Relaxed surfaces of Hf4ZnGa11 (P4mm)

Miller indices refer to the conventional cell with roughly a = 4.0 Å, c = 17.4 Å. A slab's termination, or an adsorbate's site, needn't be the most stable one. Unless it was free, the lattice is the bulk crystal's, which may come from another functional.

A (114) slab (44 Ga, 16 Hf and 4 Zn atoms), relaxed in r2SCAN with the first 32 atoms held:
64
Lattice="5.5598 0 0 0 20.4983 0 0 0 22.1497" pbc="T T F"
Hf 2.78 7.641 9.835
Hf 0 17.906 9.845
Ga 1.39 0.071 9.911
Ga 4.17 0.071 9.911
Ga 1.39 5.228 9.932
Ga 4.17 5.228 9.932
Zn 0 7.708 9.879
Ga 1.39 10.231 9.853
Ga 4.17 10.231 9.853
Ga 0 12.796 9.855
Ga 1.39 15.419 9.894
Ga 4.17 15.419 9.894
Ga 2.78 17.938 9.866
Hf 0 2.739 9.979
Ga 2.78 2.699 9.953
Hf 2.78 12.963 9.963
Hf 0 6.133 12.171
Zn 2.78 6.2 12.214
Ga 1.39 8.723 12.189
Ga 4.17 8.723 12.189
Ga 2.78 11.288 12.19
Ga 1.39 13.911 12.229
Ga 4.17 13.911 12.229
Ga 0 16.43 12.201
Hf 2.78 16.398 12.181
Ga 1.39 19.061 12.246
Ga 4.17 19.061 12.246
Ga 0 1.191 12.289
Hf 2.78 1.231 12.314
Ga 1.39 3.72 12.267
Ga 4.17 3.72 12.267
Hf 0 11.455 12.298
Ga 1.387 17.016 7.247
Ga 4.173 17.016 7.247
Ga 0 4.328 7.297
Ga 1.403 6.804 7.314
Ga 4.157 6.804 7.314
Ga 2.78 14.523 7.287
Ga 0 19.59 7.289
Zn 2.78 9.53 7.41
Hf 0 9.204 7.589
Ga 1.375 11.828 7.586
Ga 4.185 11.828 7.586
Hf 2.78 19.436 7.642
Ga 1.436 1.605 7.681
Ga 4.124 1.605 7.681
Hf 0 14.537 7.731
Hf 2.78 4.317 7.756
Hf 2.78 4.546 14.429
Hf 0 14.788 14.39
Ga 1.455 7.177 14.467
Ga 4.105 7.177 14.467
Hf 2.78 9.894 14.467
Ga 1.347 17.547 14.474
Ga 4.212 17.547 14.474
Hf 0 20.189 14.514
Ga 0 9.586 14.714
Zn 0 4.525 14.825
Ga 2.78 14.77 14.826
Ga 1.368 2.152 14.939
Ga 4.192 2.152 14.939
Ga 1.388 12.32 14.857
Ga 4.172 12.32 14.857
Ga 2.78 20.096 14.879

A (114) slab (44 Ga, 16 Hf and 4 Zn atoms), relaxed in r2SCAN with the first 32 atoms held:
64
Lattice="5.5598 0 0 0 20.4983 0 0 0 22.1497" pbc="T T F"
Ga 0 4.328 6.047
Ga 2.78 14.523 6.037
Ga 1.387 17.016 5.997
Ga 4.173 17.016 5.997
Ga 0 19.59 6.039
Ga 1.403 6.804 6.064
Ga 4.157 6.804 6.064
Zn 2.78 9.53 6.16
Hf 0 9.204 6.339
Ga 1.375 11.828 6.336
Ga 4.185 11.828 6.336
Ga 1.436 1.605 6.431
Ga 4.124 1.605 6.431
Hf 2.78 19.436 6.392
Hf 2.78 4.317 6.506
Hf 0 14.537 6.481
Hf 2.78 7.641 8.585
Zn 0 7.708 8.629
Ga 1.39 10.231 8.603
Ga 4.17 10.231 8.603
Ga 0 12.796 8.605
Ga 1.39 15.419 8.644
Ga 4.17 15.419 8.644
Hf 0 17.906 8.595
Ga 2.78 17.938 8.616
Ga 1.39 0.071 8.661
Ga 4.17 0.071 8.661
Hf 0 2.739 8.729
Ga 2.78 2.699 8.703
Ga 1.39 5.228 8.682
Ga 4.17 5.228 8.682
Hf 2.78 12.963 8.713
Zn 2.78 6.158 10.943
Ga 1.399 8.735 10.91
Ga 4.161 8.735 10.91
Hf 2.78 16.363 10.9
Ga 0 16.473 10.946
Hf 0 6.076 10.966
Ga 2.78 11.431 11.007
Ga 1.413 13.858 11.028
Ga 4.147 13.858 11.028
Ga 1.388 19.085 10.953
Ga 4.172 19.085 10.953
Hf 2.78 1.191 11.11
Ga 0 1.258 11.099
Ga 1.369 3.64 11.063
Ga 4.19 3.64 11.063
Hf 0 11.385 11.124
Hf 0 14.811 13.142
Hf 2.78 4.522 13.187
Ga 1.47 7.159 13.21
Ga 4.089 7.159 13.21
Hf 2.78 9.898 13.182
Ga 1.356 17.538 13.195
Ga 4.203 17.538 13.195
Hf 0 20.165 13.253
Ga 0 9.485 13.44
Zn 0 4.48 13.595
Ga 1.4 12.341 13.631
Ga 4.16 12.341 13.631
Ga 2.78 14.808 13.593
Ga 2.78 20.041 13.628
Ga 1.369 2.122 13.734
Ga 4.19 2.122 13.734

A (114) slab (44 Ga, 16 Hf and 4 Zn atoms), relaxed in r2SCAN with the first 32 atoms held:
64
Lattice="5.5598 0 0 0 20.4983 0 0 0 22.1497" pbc="T T F"
Ga 1.368 2.152 5.961
Ga 4.192 2.152 5.961
Ga 1.388 12.32 6.043
Ga 4.172 12.32 6.043
Ga 2.78 20.096 6.021
Zn 0 4.525 6.075
Ga 2.78 14.77 6.074
Ga 0 9.586 6.186
Ga 1.455 7.177 6.432
Ga 4.105 7.177 6.432
Hf 2.78 9.894 6.433
Ga 1.347 17.547 6.426
Ga 4.212 17.547 6.426
Hf 0 20.189 6.386
Hf 2.78 4.546 6.471
Hf 0 14.788 6.509
Ga 0 1.191 8.611
Hf 2.78 1.231 8.585
Ga 1.39 3.72 8.633
Ga 4.17 3.72 8.633
Hf 0 11.455 8.602
Hf 0 6.133 8.729
Zn 2.78 6.2 8.686
Ga 1.39 8.723 8.711
Ga 4.17 8.723 8.711
Ga 2.78 11.288 8.709
Ga 1.39 13.911 8.67
Ga 4.17 13.911 8.67
Ga 0 16.43 8.699
Hf 2.78 16.398 8.719
Ga 1.39 19.061 8.654
Ga 4.17 19.061 8.654
Ga 1.394 0.036 10.942
Ga 4.166 0.036 10.942
Ga 2.78 2.681 10.906
Hf 0 2.775 10.894
Zn 0 7.757 10.946
Hf 2.78 13.004 10.907
Ga 1.361 5.305 11.04
Ga 4.199 5.305 11.04
Ga 1.354 10.323 10.998
Ga 4.206 10.323 10.998
Ga 0 12.866 11.005
Ga 1.414 15.488 11.051
Ga 4.145 15.488 11.051
Hf 0 17.935 11.09
Ga 2.78 17.869 11.092
Hf 2.78 7.756 11.459
Hf 2.78 4.24 13.135
Ga 1.43 1.585 13.174
Ga 4.129 1.585 13.174
Hf 0 9.139 13.243
Hf 0 14.579 13.181
Hf 2.78 19.445 13.251
Zn 2.78 9.926 13.356
Ga 1.325 12 13.362
Ga 4.235 12 13.362
Ga 0 4.226 13.623
Ga 2.78 14.54 13.62
Ga 0 19.621 13.614
Ga 1.354 6.655 13.666
Ga 4.206 6.655 13.666
Ga 1.388 17.043 13.708
Ga 4.172 17.043 13.708

A (114) slab with H added as an adsorbate (88 Ga, 1 H, 32 Hf and 8 Zn atoms), relaxed in r2SCAN with the first 64 atoms held:
129
Lattice="11.1196 0 0 0 20.4983 0 0 0 22.1497" pbc="T T F"
Ga 0 4.328 6.047
Ga 5.56 4.328 6.047
Ga 2.78 14.523 6.037
Ga 8.34 14.523 6.037
Ga 1.387 17.016 5.997
Ga 4.173 17.016 5.997
Ga 6.946 17.016 5.997
Ga 9.733 17.016 5.997
Ga 0 19.59 6.039
Ga 5.56 19.59 6.039
Ga 1.403 6.804 6.064
Ga 4.157 6.804 6.064
Ga 6.963 6.804 6.064
Ga 9.717 6.804 6.064
Zn 2.78 9.53 6.16
Zn 8.34 9.53 6.16
Hf 0 9.204 6.339
Hf 5.56 9.204 6.339
Ga 1.375 11.828 6.336
Ga 4.185 11.828 6.336
Ga 6.935 11.828 6.336
Ga 9.745 11.828 6.336
Ga 1.436 1.605 6.431
Ga 4.124 1.605 6.431
Ga 6.995 1.605 6.431
Ga 9.684 1.605 6.431
Hf 2.78 19.436 6.392
Hf 8.34 19.436 6.392
Hf 2.78 4.317 6.506
Hf 8.34 4.317 6.506
Hf 0 14.537 6.481
Hf 5.56 14.537 6.481
Hf 2.78 7.641 8.585
Hf 8.34 7.641 8.585
Zn 0 7.708 8.629
Zn 5.56 7.708 8.629
Ga 1.39 10.231 8.603
Ga 4.17 10.231 8.603
Ga 6.95 10.231 8.603
Ga 9.73 10.231 8.603
Ga 0 12.796 8.605
Ga 5.56 12.796 8.605
Ga 1.39 15.419 8.644
Ga 4.17 15.419 8.644
Ga 6.95 15.419 8.644
Ga 9.73 15.419 8.644
Hf 0 17.906 8.595
Ga 2.78 17.938 8.616
Hf 5.56 17.906 8.595
Ga 8.34 17.938 8.616
Ga 1.39 0.071 8.661
Ga 4.17 0.071 8.661
Ga 6.95 0.071 8.661
Ga 9.73 0.071 8.661
Hf 0 2.739 8.729
Ga 2.78 2.699 8.703
Hf 5.56 2.739 8.729
Ga 8.34 2.699 8.703
Ga 1.39 5.228 8.682
Ga 4.17 5.228 8.682
Ga 6.95 5.228 8.682
Ga 9.73 5.228 8.682
Hf 2.78 12.963 8.713
Hf 8.34 12.963 8.713
Ga 9.735 8.81 10.848
Zn 8.329 6.116 10.948
Ga 1.379 8.747 10.927
Ga 4.158 8.741 10.911
Ga 6.951 8.721 10.923
Hf 2.782 16.366 10.905
Hf 8.34 16.364 10.9
Ga 0.001 16.479 10.947
Ga 5.56 16.476 10.943
Ga 1.397 19.087 10.948
Ga 6.944 19.088 10.949
Hf 5.554 6.082 10.964
Hf 11.113 6.081 10.965
Zn 2.77 6.186 10.952
Ga 2.779 11.425 11.007
Ga 8.338 11.436 11.004
Ga 1.416 13.862 11.031
Ga 4.143 13.858 11.034
Ga 6.971 13.861 11.03
Ga 9.703 13.862 11.035
Ga 4.165 19.095 10.952
Ga 9.726 19.083 10.953
Hf 2.776 1.197 11.113
Hf 8.33 1.174 11.084
Ga 11.116 1.238 11.092
Ga 5.557 1.278 11.108
Ga 1.375 3.644 11.052
Ga 4.195 3.649 11.067
Ga 9.772 3.63 11.119
Ga 6.958 3.652 11.083
Hf 0 11.407 11.083
Hf 5.557 11.385 11.119
Ga 9.649 7.364 13.056
Hf 0.004 14.814 13.144
Hf 5.559 14.82 13.143
Hf 2.773 4.535 13.185
Ga 1.408 7.185 13.198
Ga 4.065 7.168 13.218
Ga 7.028 7.154 13.239
Hf 2.774 9.9 13.195
Hf 8.334 9.927 13.19
Ga 1.365 17.54 13.188
Ga 6.916 17.532 13.187
Ga 9.765 17.524 13.196
Ga 4.206 17.554 13.188
Hf 8.392 4.54 13.27
Hf 0.01 20.134 13.251
Hf 5.564 20.181 13.256
Ga 5.558 9.491 13.442
Ga 0.005 9.667 13.529
Zn 5.57 4.509 13.587
Ga 1.391 12.337 13.645
Ga 4.161 12.342 13.637
Ga 6.96 12.358 13.627
Ga 2.781 14.806 13.6
Ga 8.345 14.814 13.604
Ga 8.345 20.008 13.611
Ga 2.789 20.051 13.637
Ga 9.714 2.013 13.669
Ga 1.357 2.104 13.727
Ga 4.192 2.138 13.739
Ga 6.934 2.134 13.719
Zn 0.077 4.45 13.698
Ga 9.735 12.339 13.661
H 9.828 5.095 14.487

A (114) slab with H added as an adsorbate (88 Ga, 1 H, 32 Hf and 8 Zn atoms), relaxed in r2SCAN with the first 64 atoms held:
129
Lattice="11.1196 0 0 0 20.4983 0 0 0 22.1497" pbc="T T F"
Ga 1.368 2.152 5.961
Ga 4.192 2.152 5.961
Ga 6.928 2.152 5.961
Ga 9.751 2.152 5.961
Ga 1.388 12.32 6.043
Ga 4.172 12.32 6.043
Ga 6.948 12.32 6.043
Ga 9.731 12.32 6.043
Ga 2.78 20.096 6.021
Ga 8.34 20.096 6.021
Zn 0 4.525 6.075
Zn 5.56 4.525 6.075
Ga 2.78 14.77 6.074
Ga 8.34 14.77 6.074
Ga 0 9.586 6.186
Ga 5.56 9.586 6.186
Ga 1.455 7.177 6.432
Ga 4.105 7.177 6.432
Ga 7.014 7.177 6.432
Ga 9.665 7.177 6.432
Hf 2.78 9.894 6.433
Hf 8.34 9.894 6.433
Ga 1.347 17.547 6.426
Ga 4.212 17.547 6.426
Ga 6.907 17.547 6.426
Ga 9.772 17.547 6.426
Hf 0 20.189 6.386
Hf 5.56 20.189 6.386
Hf 2.78 4.546 6.471
Hf 8.34 4.546 6.471
Hf 0 14.788 6.509
Hf 5.56 14.788 6.509
Ga 0 1.191 8.611
Hf 2.78 1.231 8.585
Ga 5.56 1.191 8.611
Hf 8.34 1.231 8.585
Ga 1.39 3.72 8.633
Ga 4.17 3.72 8.633
Ga 6.95 3.72 8.633
Ga 9.73 3.72 8.633
Hf 0 11.455 8.602
Hf 5.56 11.455 8.602
Hf 0 6.133 8.729
Hf 5.56 6.133 8.729
Zn 2.78 6.2 8.686
Zn 8.34 6.2 8.686
Ga 1.39 8.723 8.711
Ga 4.17 8.723 8.711
Ga 6.95 8.723 8.711
Ga 9.73 8.723 8.711
Ga 2.78 11.288 8.709
Ga 8.34 11.288 8.709
Ga 1.39 13.911 8.67
Ga 4.17 13.911 8.67
Ga 6.95 13.911 8.67
Ga 9.73 13.911 8.67
Ga 0 16.43 8.699
Hf 2.78 16.398 8.719
Ga 5.56 16.43 8.699
Hf 8.34 16.398 8.719
Ga 1.39 19.061 8.654
Ga 4.17 19.061 8.654
Ga 6.95 19.061 8.654
Ga 9.73 19.061 8.654
Ga 1.384 0.035 10.945
Ga 4.169 0.031 10.946
Ga 6.944 0.034 10.944
Ga 9.727 0.03 10.942
Ga 2.774 2.679 10.914
Ga 8.335 2.67 10.91
Hf 5.555 2.765 10.896
Hf 11.113 2.763 10.892
Hf 2.794 13.008 10.904
Hf 8.341 12.994 10.911
Ga 1.353 5.284 11.025
Ga 6.921 5.289 11.026
Ga 9.756 5.299 11.045
Zn 5.537 7.706 11.006
Zn 11.085 7.789 10.954
Ga 4.191 10.292 10.989
Ga 6.904 10.31 10.972
Ga 9.793 10.314 10.981
Ga 0.008 12.866 10.994
Ga 5.558 12.856 11.002
Ga 4.199 5.29 11.051
Ga 1.418 10.284 11.084
Ga 1.416 15.491 11.059
Ga 4.142 15.49 11.051
Ga 6.974 15.48 11.062
Ga 9.699 15.484 11.058
Ga 2.778 17.885 11.084
Hf 5.559 17.931 11.089
Ga 8.337 17.87 11.09
Hf 11.115 17.935 11.089
Hf 2.758 7.722 11.287
Hf 8.308 7.75 11.43
Hf 2.761 4.245 13.145
Hf 8.32 4.235 13.134
Ga 1.418 1.578 13.176
Ga 4.121 1.58 13.171
Ga 6.973 1.578 13.175
Ga 9.678 1.578 13.172
Hf 5.537 14.562 13.179
Hf 11.115 14.572 13.183
Hf 11.102 9.139 13.332
Hf 5.571 9.171 13.254
Zn 8.335 9.98 13.268
Ga 4.133 11.797 13.279
Ga 1.376 11.954 13.256
Hf 2.772 19.446 13.256
Hf 8.33 19.44 13.252
Ga 6.819 12.004 13.362
Ga 9.821 12.01 13.366
Ga 5.524 4.243 13.633
Ga 11.103 4.202 13.639
Ga 6.858 6.648 13.612
Ga 9.763 6.642 13.621
Ga 1.338 6.652 13.58
Ga 2.771 14.548 13.625
Ga 8.327 14.539 13.624
Ga 5.551 19.608 13.618
Ga 11.111 19.61 13.615
Ga 4.131 6.756 13.68
Zn 2.751 9.547 13.693
Ga 1.38 17.038 13.71
Ga 4.168 17.045 13.708
Ga 6.936 17.032 13.709
Ga 9.726 17.038 13.71
H 1.36 9.091 14.708

A (114) slab with H added as an adsorbate (88 Ga, 1 H, 32 Hf and 8 Zn atoms), relaxed in r2SCAN with the first 64 atoms held:
129
Lattice="11.1196 0 0 0 20.4983 0 0 0 22.1497" pbc="T T F"
Ga 1.368 2.152 5.961
Ga 4.192 2.152 5.961
Ga 6.928 2.152 5.961
Ga 9.751 2.152 5.961
Ga 1.388 12.32 6.043
Ga 4.172 12.32 6.043
Ga 6.948 12.32 6.043
Ga 9.731 12.32 6.043
Ga 2.78 20.096 6.021
Ga 8.34 20.096 6.021
Zn 0 4.525 6.075
Zn 5.56 4.525 6.075
Ga 2.78 14.77 6.074
Ga 8.34 14.77 6.074
Ga 0 9.586 6.186
Ga 5.56 9.586 6.186
Ga 1.455 7.177 6.432
Ga 4.105 7.177 6.432
Ga 7.014 7.177 6.432
Ga 9.665 7.177 6.432
Hf 2.78 9.894 6.433
Hf 8.34 9.894 6.433
Ga 1.347 17.547 6.426
Ga 4.212 17.547 6.426
Ga 6.907 17.547 6.426
Ga 9.772 17.547 6.426
Hf 0 20.189 6.386
Hf 5.56 20.189 6.386
Hf 2.78 4.546 6.471
Hf 8.34 4.546 6.471
Hf 0 14.788 6.509
Hf 5.56 14.788 6.509
Ga 0 1.191 8.611
Hf 2.78 1.231 8.585
Ga 5.56 1.191 8.611
Hf 8.34 1.231 8.585
Ga 1.39 3.72 8.633
Ga 4.17 3.72 8.633
Ga 6.95 3.72 8.633
Ga 9.73 3.72 8.633
Hf 0 11.455 8.602
Hf 5.56 11.455 8.602
Hf 0 6.133 8.729
Hf 5.56 6.133 8.729
Zn 2.78 6.2 8.686
Zn 8.34 6.2 8.686
Ga 1.39 8.723 8.711
Ga 4.17 8.723 8.711
Ga 6.95 8.723 8.711
Ga 9.73 8.723 8.711
Ga 2.78 11.288 8.709
Ga 8.34 11.288 8.709
Ga 1.39 13.911 8.67
Ga 4.17 13.911 8.67
Ga 6.95 13.911 8.67
Ga 9.73 13.911 8.67
Ga 0 16.43 8.699
Hf 2.78 16.398 8.719
Ga 5.56 16.43 8.699
Hf 8.34 16.398 8.719
Ga 1.39 19.061 8.654
Ga 4.17 19.061 8.654
Ga 6.95 19.061 8.654
Ga 9.73 19.061 8.654
Ga 1.39 0.034 10.941
Ga 6.947 0.03 10.943
Ga 9.732 0.031 10.945
Ga 2.775 2.689 10.921
Ga 8.334 2.661 10.911
Hf 5.553 2.764 10.896
Hf 11.115 2.767 10.901
Hf 2.785 12.999 10.915
Hf 8.345 12.997 10.908
Ga 4.171 0.034 10.95
Ga 1.359 5.276 11.014
Ga 4.198 5.291 11.046
Ga 6.919 5.281 11.026
Ga 9.75 5.299 11.037
Zn 5.529 7.696 11.006
Zn 11.091 7.768 10.982
Ga 1.379 10.286 11.021
Ga 4.195 10.285 10.996
Ga 6.9 10.313 10.968
Ga 9.785 10.301 10.972
Ga 0.01 12.852 11
Ga 5.561 12.853 11.001
Ga 1.419 15.485 11.059
Ga 4.145 15.486 11.056
Ga 6.98 15.482 11.059
Ga 9.707 15.48 11.061
Hf 0.001 17.931 11.089
Ga 2.781 17.88 11.087
Hf 5.562 17.93 11.089
Ga 8.342 17.87 11.09
Hf 2.754 7.719 11.283
Hf 8.291 7.75 11.364
Hf 8.323 4.225 13.129
Ga 1.425 1.567 13.17
Ga 4.118 1.595 13.181
Ga 6.973 1.571 13.173
Ga 9.686 1.579 13.179
Hf 2.761 4.281 13.155
Hf 5.614 9.165 13.247
Hf 0.01 14.553 13.184
Hf 5.557 14.564 13.18
Hf 0.016 9.139 13.341
Zn 8.361 9.948 13.257
Ga 1.379 11.893 13.309
Ga 4.21 11.897 13.307
Hf 2.774 19.443 13.257
Hf 8.336 19.438 13.255
Ga 6.874 12 13.35
Ga 9.835 11.989 13.351
Zn 2.807 9.706 13.476
Ga 11.105 4.231 13.643
Ga 5.532 4.252 13.629
Ga 9.756 6.627 13.564
Ga 1.371 6.737 13.645
Ga 4.175 6.746 13.65
Ga 6.905 6.661 13.607
Ga 2.784 14.535 13.628
Ga 8.34 14.532 13.625
Ga 5.553 19.608 13.615
Ga 11.115 19.601 13.624
Ga 1.385 17.034 13.715
Ga 4.17 17.035 13.703
Ga 6.946 17.033 13.708
Ga 9.736 17.031 13.71
H 1.199 8.31 14.667

A (114) slab with H added as an adsorbate (88 Ga, 1 H, 32 Hf and 8 Zn atoms), relaxed in r2SCAN with the first 64 atoms held:
129
Lattice="11.1196 0 0 0 20.4983 0 0 0 22.1497" pbc="T T F"
Ga 0 4.328 6.047
Ga 5.56 4.328 6.047
Ga 2.78 14.523 6.037
Ga 8.34 14.523 6.037
Ga 1.387 17.016 5.997
Ga 4.173 17.016 5.997
Ga 6.946 17.016 5.997
Ga 9.733 17.016 5.997
Ga 0 19.59 6.039
Ga 5.56 19.59 6.039
Ga 1.403 6.804 6.064
Ga 4.157 6.804 6.064
Ga 6.963 6.804 6.064
Ga 9.717 6.804 6.064
Zn 2.78 9.53 6.16
Zn 8.34 9.53 6.16
Hf 0 9.204 6.339
Hf 5.56 9.204 6.339
Ga 1.375 11.828 6.336
Ga 4.185 11.828 6.336
Ga 6.935 11.828 6.336
Ga 9.745 11.828 6.336
Ga 1.436 1.605 6.431
Ga 4.124 1.605 6.431
Ga 6.995 1.605 6.431
Ga 9.684 1.605 6.431
Hf 2.78 19.436 6.392
Hf 8.34 19.436 6.392
Hf 2.78 4.317 6.506
Hf 8.34 4.317 6.506
Hf 0 14.537 6.481
Hf 5.56 14.537 6.481
Hf 2.78 7.641 8.585
Hf 8.34 7.641 8.585
Zn 0 7.708 8.629
Zn 5.56 7.708 8.629
Ga 1.39 10.231 8.603
Ga 4.17 10.231 8.603
Ga 6.95 10.231 8.603
Ga 9.73 10.231 8.603
Ga 0 12.796 8.605
Ga 5.56 12.796 8.605
Ga 1.39 15.419 8.644
Ga 4.17 15.419 8.644
Ga 6.95 15.419 8.644
Ga 9.73 15.419 8.644
Hf 0 17.906 8.595
Ga 2.78 17.938 8.616
Hf 5.56 17.906 8.595
Ga 8.34 17.938 8.616
Ga 1.39 0.071 8.661
Ga 4.17 0.071 8.661
Ga 6.95 0.071 8.661
Ga 9.73 0.071 8.661
Hf 0 2.739 8.729
Ga 2.78 2.699 8.703
Hf 5.56 2.739 8.729
Ga 8.34 2.699 8.703
Ga 1.39 5.228 8.682
Ga 4.17 5.228 8.682
Ga 6.95 5.228 8.682
Ga 9.73 5.228 8.682
Hf 2.78 12.963 8.713
Hf 8.34 12.963 8.713
Zn 2.777 6.174 10.949
Zn 8.335 6.17 10.947
Ga 1.4 8.728 10.903
Ga 4.169 8.738 10.913
Ga 6.955 8.737 10.915
Ga 9.722 8.725 10.886
Hf 2.781 16.365 10.909
Hf 8.344 16.367 10.902
Ga 0.004 16.48 10.947
Ga 5.564 16.484 10.944
Hf 5.557 6.078 10.96
Hf 11.116 6.085 10.953
Ga 2.799 11.383 10.999
Ga 8.362 11.428 11.002
Ga 1.409 13.873 10.994
Ga 4.143 13.851 11.041
Ga 6.984 13.864 11.029
Ga 9.711 13.857 11.039
Ga 1.394 19.093 10.952
Ga 4.169 19.095 10.95
Ga 6.957 19.095 10.953
Ga 9.728 19.092 10.957
Hf 2.78 1.193 11.101
Hf 8.341 1.194 11.102
Ga 0.001 1.264 11.099
Ga 5.561 1.26 11.098
Ga 1.369 3.649 11.069
Ga 4.188 3.645 11.069
Ga 6.929 3.643 11.064
Ga 9.751 3.646 11.066
Hf 0.022 11.38 11.127
Hf 5.59 11.394 11.091
Hf 0.019 14.815 13.143
Hf 5.579 14.831 13.135
Hf 2.781 4.543 13.193
Hf 8.335 4.532 13.189
Ga 1.472 7.136 13.225
Ga 9.632 7.116 13.221
Ga 4.092 7.17 13.209
Ga 7.01 7.17 13.208
Hf 8.334 9.904 13.181
Ga 9.768 17.544 13.195
Ga 1.367 17.566 13.19
Ga 4.207 17.565 13.193
Ga 6.93 17.561 13.186
Hf 2.724 9.948 13.268
Hf 0.004 20.174 13.259
Hf 5.563 20.174 13.26
Ga 11.093 9.384 13.352
Ga 5.538 9.522 13.433
Zn 5.56 4.5 13.606
Zn 11.118 4.515 13.609
Ga 6.952 12.343 13.631
Ga 9.726 12.343 13.62
Ga 1.413 12.405 13.599
Ga 4.192 12.375 13.589
Ga 2.812 14.836 13.612
Ga 8.357 14.807 13.597
Ga 2.783 20.08 13.643
Ga 8.343 20.075 13.639
Ga 1.371 2.138 13.735
Ga 4.189 2.136 13.738
Ga 6.93 2.131 13.738
Ga 9.754 2.136 13.732
H 1.496 10.844 14.537

A (114) slab with N added as an adsorbate (88 Ga, 32 Hf, 1 N and 8 Zn atoms), relaxed in r2SCAN with the first 64 atoms held:
129
Lattice="11.1196 0 0 0 20.4983 0 0 0 22.1497" pbc="T T F"
Ga 1.368 2.152 5.961
Ga 4.192 2.152 5.961
Ga 6.928 2.152 5.961
Ga 9.751 2.152 5.961
Ga 1.388 12.32 6.043
Ga 4.172 12.32 6.043
Ga 6.948 12.32 6.043
Ga 9.731 12.32 6.043
Ga 2.78 20.096 6.021
Ga 8.34 20.096 6.021
Zn 0 4.525 6.075
Zn 5.56 4.525 6.075
Ga 2.78 14.77 6.074
Ga 8.34 14.77 6.074
Ga 0 9.586 6.186
Ga 5.56 9.586 6.186
Ga 1.455 7.177 6.432
Ga 4.105 7.177 6.432
Ga 7.014 7.177 6.432
Ga 9.665 7.177 6.432
Hf 2.78 9.894 6.433
Hf 8.34 9.894 6.433
Ga 1.347 17.547 6.426
Ga 4.212 17.547 6.426
Ga 6.907 17.547 6.426
Ga 9.772 17.547 6.426
Hf 0 20.189 6.386
Hf 5.56 20.189 6.386
Hf 2.78 4.546 6.471
Hf 8.34 4.546 6.471
Hf 0 14.788 6.509
Hf 5.56 14.788 6.509
Ga 0 1.191 8.611
Hf 2.78 1.231 8.585
Ga 5.56 1.191 8.611
Hf 8.34 1.231 8.585
Ga 1.39 3.72 8.633
Ga 4.17 3.72 8.633
Ga 6.95 3.72 8.633
Ga 9.73 3.72 8.633
Hf 0 11.455 8.602
Hf 5.56 11.455 8.602
Hf 0 6.133 8.729
Hf 5.56 6.133 8.729
Zn 2.78 6.2 8.686
Zn 8.34 6.2 8.686
Ga 1.39 8.723 8.711
Ga 4.17 8.723 8.711
Ga 6.95 8.723 8.711
Ga 9.73 8.723 8.711
Ga 2.78 11.288 8.709
Ga 8.34 11.288 8.709
Ga 1.39 13.911 8.67
Ga 4.17 13.911 8.67
Ga 6.95 13.911 8.67
Ga 9.73 13.911 8.67
Ga 0 16.43 8.699
Hf 2.78 16.398 8.719
Ga 5.56 16.43 8.699
Hf 8.34 16.398 8.719
Ga 1.39 19.061 8.654
Ga 4.17 19.061 8.654
Ga 6.95 19.061 8.654
Ga 9.73 19.061 8.654
Ga 1.386 0.038 10.944
Ga 4.171 0.028 10.941
Ga 6.948 0.028 10.941
Ga 9.734 0.038 10.944
Ga 2.779 2.663 10.91
Ga 8.341 2.663 10.91
Hf 0 2.762 10.887
Hf 5.56 2.765 10.896
Zn 0 7.881 10.902
Hf 2.783 13.011 10.906
Hf 8.337 13.011 10.906
Ga 4.185 5.283 11.044
Ga 6.934 5.283 11.044
Zn 5.56 7.677 11.007
Ga 1.398 10.331 10.967
Ga 4.211 10.296 10.985
Ga 6.909 10.296 10.985
Ga 9.721 10.331 10.967
Ga 0 12.845 11.013
Ga 5.56 12.851 11.009
Ga 1.348 5.305 11.054
Ga 9.771 5.305 11.054
Ga 1.415 15.488 11.055
Ga 4.144 15.489 11.055
Ga 6.976 15.489 11.055
Ga 9.705 15.488 11.055
Hf 0 17.935 11.085
Ga 2.779 17.874 11.089
Hf 5.56 17.932 11.09
Ga 8.341 17.874 11.089
Hf 2.786 7.742 11.378
Hf 8.334 7.742 11.378
Hf 2.781 4.201 13.144
Hf 8.339 4.201 13.144
Ga 1.436 1.568 13.183
Ga 4.14 1.562 13.181
Ga 6.98 1.562 13.181
Ga 9.684 1.568 13.183
Hf 5.56 9.142 13.241
Hf 0 14.569 13.185
Hf 5.56 14.575 13.183
Hf 0 9.083 13.342
Zn 2.768 9.913 13.325
Zn 8.352 9.913 13.325
Hf 2.779 19.437 13.254
Hf 8.341 19.437 13.254
Ga 1.338 12.014 13.376
Ga 4.237 11.988 13.354
Ga 6.883 11.988 13.354
Ga 9.781 12.014 13.376
Ga 0 4.079 13.645
Ga 5.56 4.204 13.636
Ga 4.228 6.67 13.639
Ga 6.891 6.67 13.639
Ga 2.782 14.542 13.624
Ga 8.337 14.542 13.624
Ga 0 19.604 13.618
Ga 5.56 19.602 13.618
Ga 1.384 17.04 13.716
Ga 4.173 17.041 13.72
Ga 6.946 17.041 13.72
Ga 9.736 17.04 13.716
Ga 1.488 6.51 13.77
Ga 9.631 6.51 13.77
N 0 7.483 14.473
